Relaxed surfaces of Zr4CN3 (R-3m)

Miller indices refer to the conventional cell with roughly a = 3.3 Å, c = 32.0 Å. A slab's termination, or an adsorbate's site, needn't be the most stable one. Unless it was free, the lattice is the bulk crystal's, which may come from another functional.

A (01-18) slab with CO added as an adsorbate (C9N24OZr32), relaxed in r2SCAN with the first 32 atoms held:
66
Lattice="6.5334 0 0 0 13.0689 0 0 0 21.9894" pbc="T T F"
C 0 9.828 6.241
C 3.267 9.828 6.241
N 0 0.074 6.304
N 3.267 0.074 6.304
N 0 3.265 6.294
N 3.267 3.265 6.294
N 0 6.453 6.264
N 3.267 6.453 6.264
Zr 1.633 1.649 6.432
Zr 4.9 1.649 6.432
Zr 1.633 4.893 6.421
Zr 4.9 4.893 6.421
Zr 1.633 8.177 6.352
Zr 4.9 8.177 6.352
Zr 1.633 11.432 6.381
Zr 4.9 11.432 6.381
N 1.633 1.637 8.514
N 4.9 1.637 8.514
N 1.633 4.885 8.512
N 4.9 4.885 8.512
C 1.633 8.168 8.52
C 4.9 8.168 8.52
N 1.633 11.462 8.489
N 4.9 11.462 8.489
Zr 0 6.555 8.639
Zr 3.267 6.555 8.639
Zr 0 9.792 8.629
Zr 3.267 9.792 8.629
Zr 0 0.013 8.666
Zr 3.267 0.013 8.666
Zr 0 3.253 8.671
Zr 3.267 3.253 8.671
Zr 1.634 1.643 10.848
Zr 4.891 1.648 10.82
Zr 1.634 8.151 10.846
Zr 4.902 8.15 10.838
Zr 1.632 11.459 10.818
Zr 4.901 11.464 10.816
Zr 1.627 4.902 10.906
Zr 4.893 4.882 10.867
N 3.262 0.004 10.981
N 6.532 0.01 10.976
N 0.001 3.235 11.004
N 3.265 3.232 11.03
C 3.267 6.541 10.967
C 6.531 6.536 10.978
N 3.27 9.825 10.978
N 6.532 9.822 10.98
N 1.629 1.513 13.114
Zr 3.309 6.582 13.114
Zr 6.495 6.561 13.132
Zr 0.006 9.817 13.068
Zr 3.266 9.823 13.065
Zr 0.004 13.04 13.059
Zr 3.254 13.043 13.063
N 4.891 1.587 13.206
Zr 6.449 3.243 13.201
C 4.897 4.894 13.223
N 4.91 8.247 13.222
N 1.636 8.263 13.221
N 1.631 11.442 13.192
N 4.899 11.439 13.183
Zr 3.333 3.244 13.259
C 1.665 4.932 13.259
C 1.477 4.16 14.468
O 2.484 3.797 15.214

A (01-18) slab with CO added as an adsorbate (C9N24OZr32), relaxed in r2SCAN with the first 32 atoms held:
66
Lattice="6.5334 0 0 0 13.0689 0 0 0 21.9894" pbc="T T F"
C 0 9.828 6.241
C 3.267 9.828 6.241
N 0 0.074 6.304
N 3.267 0.074 6.304
N 0 3.265 6.294
N 3.267 3.265 6.294
N 0 6.453 6.264
N 3.267 6.453 6.264
Zr 1.633 1.649 6.432
Zr 4.9 1.649 6.432
Zr 1.633 4.893 6.421
Zr 4.9 4.893 6.421
Zr 1.633 8.177 6.352
Zr 4.9 8.177 6.352
Zr 1.633 11.432 6.381
Zr 4.9 11.432 6.381
N 1.633 1.637 8.514
N 4.9 1.637 8.514
N 1.633 4.885 8.512
N 4.9 4.885 8.512
C 1.633 8.168 8.52
C 4.9 8.168 8.52
N 1.633 11.462 8.489
N 4.9 11.462 8.489
Zr 0 6.555 8.639
Zr 3.267 6.555 8.639
Zr 0 9.792 8.629
Zr 3.267 9.792 8.629
Zr 0 0.013 8.666
Zr 3.267 0.013 8.666
Zr 0 3.253 8.671
Zr 3.267 3.253 8.671
Zr 1.65 1.633 10.824
Zr 4.9 1.648 10.811
Zr 4.894 8.145 10.843
Zr 1.634 11.461 10.813
Zr 4.902 11.456 10.817
Zr 1.645 4.907 10.898
Zr 4.888 4.915 10.892
Zr 1.645 8.151 10.854
N 0.001 0.005 10.971
N 3.275 0.006 10.969
N 0.004 3.242 11.015
N 3.274 3.235 11.008
C 0.002 6.544 10.972
C 3.269 6.547 10.993
N 0.002 9.83 10.976
N 3.268 9.826 10.977
Zr 6.506 3.233 13.11
Zr 6.511 6.58 13.129
Zr 0.005 9.828 13.062
Zr 3.262 9.834 13.066
Zr 0.011 13.045 13.053
Zr 3.272 13.039 13.055
N 1.643 1.547 13.166
N 4.907 1.578 13.194
Zr 3.309 3.205 13.212
C 1.602 4.906 13.191
C 4.949 4.88 13.23
N 4.896 8.249 13.233
N 1.631 8.285 13.194
N 1.638 11.445 13.19
N 4.904 11.447 13.184
Zr 3.315 6.599 13.256
C 2.277 4.76 14.455
O 2.47 5.817 15.201

A (01-18) slab with CO added as an adsorbate (C9N24OZr32), relaxed in r2SCAN with the first 32 atoms held:
66
Lattice="6.5334 0 0 0 13.0689 0 0 0 21.9894" pbc="T T F"
C 0 9.828 6.241
C 3.267 9.828 6.241
N 0 0.074 6.304
N 3.267 0.074 6.304
N 0 3.265 6.294
N 3.267 3.265 6.294
N 0 6.453 6.264
N 3.267 6.453 6.264
Zr 1.633 1.649 6.432
Zr 4.9 1.649 6.432
Zr 1.633 4.893 6.421
Zr 4.9 4.893 6.421
Zr 1.633 8.177 6.352
Zr 4.9 8.177 6.352
Zr 1.633 11.432 6.381
Zr 4.9 11.432 6.381
N 1.633 1.637 8.514
N 4.9 1.637 8.514
N 1.633 4.885 8.512
N 4.9 4.885 8.512
C 1.633 8.168 8.52
C 4.9 8.168 8.52
N 1.633 11.462 8.489
N 4.9 11.462 8.489
Zr 0 6.555 8.639
Zr 3.267 6.555 8.639
Zr 0 9.792 8.629
Zr 3.267 9.792 8.629
Zr 0 0.013 8.666
Zr 3.267 0.013 8.666
Zr 0 3.253 8.671
Zr 3.267 3.253 8.671
N 0 0.011 10.923
Zr 1.622 1.613 10.854
Zr 4.911 1.613 10.856
Zr 1.635 4.906 10.865
Zr 4.898 4.906 10.865
Zr 1.633 8.152 10.85
Zr 4.9 8.152 10.851
Zr 1.613 11.472 10.857
Zr 4.92 11.472 10.859
N 3.266 -0.001 10.994
N 0 3.238 11.015
N 3.266 3.239 10.998
C 0 6.534 10.966
C 3.266 6.537 10.97
N 0 9.819 10.99
N 3.266 9.829 10.972
Zr 0 3.271 13.129
Zr 3.266 3.269 13.113
Zr 0 6.528 13.137
Zr 3.266 6.529 13.138
Zr 0 9.807 13.089
Zr 3.266 9.818 13.068
Zr 3.265 13.064 13.093
N 1.66 1.589 13.156
N 4.872 1.591 13.153
C 1.631 4.881 13.246
C 4.901 4.881 13.246
N 1.628 8.246 13.217
N 4.904 8.246 13.217
N 1.668 11.415 13.163
N 4.864 11.413 13.16
Zr 0 13.032 13.185
C 6.51 12.797 15.481
O 6.491 12.587 16.612
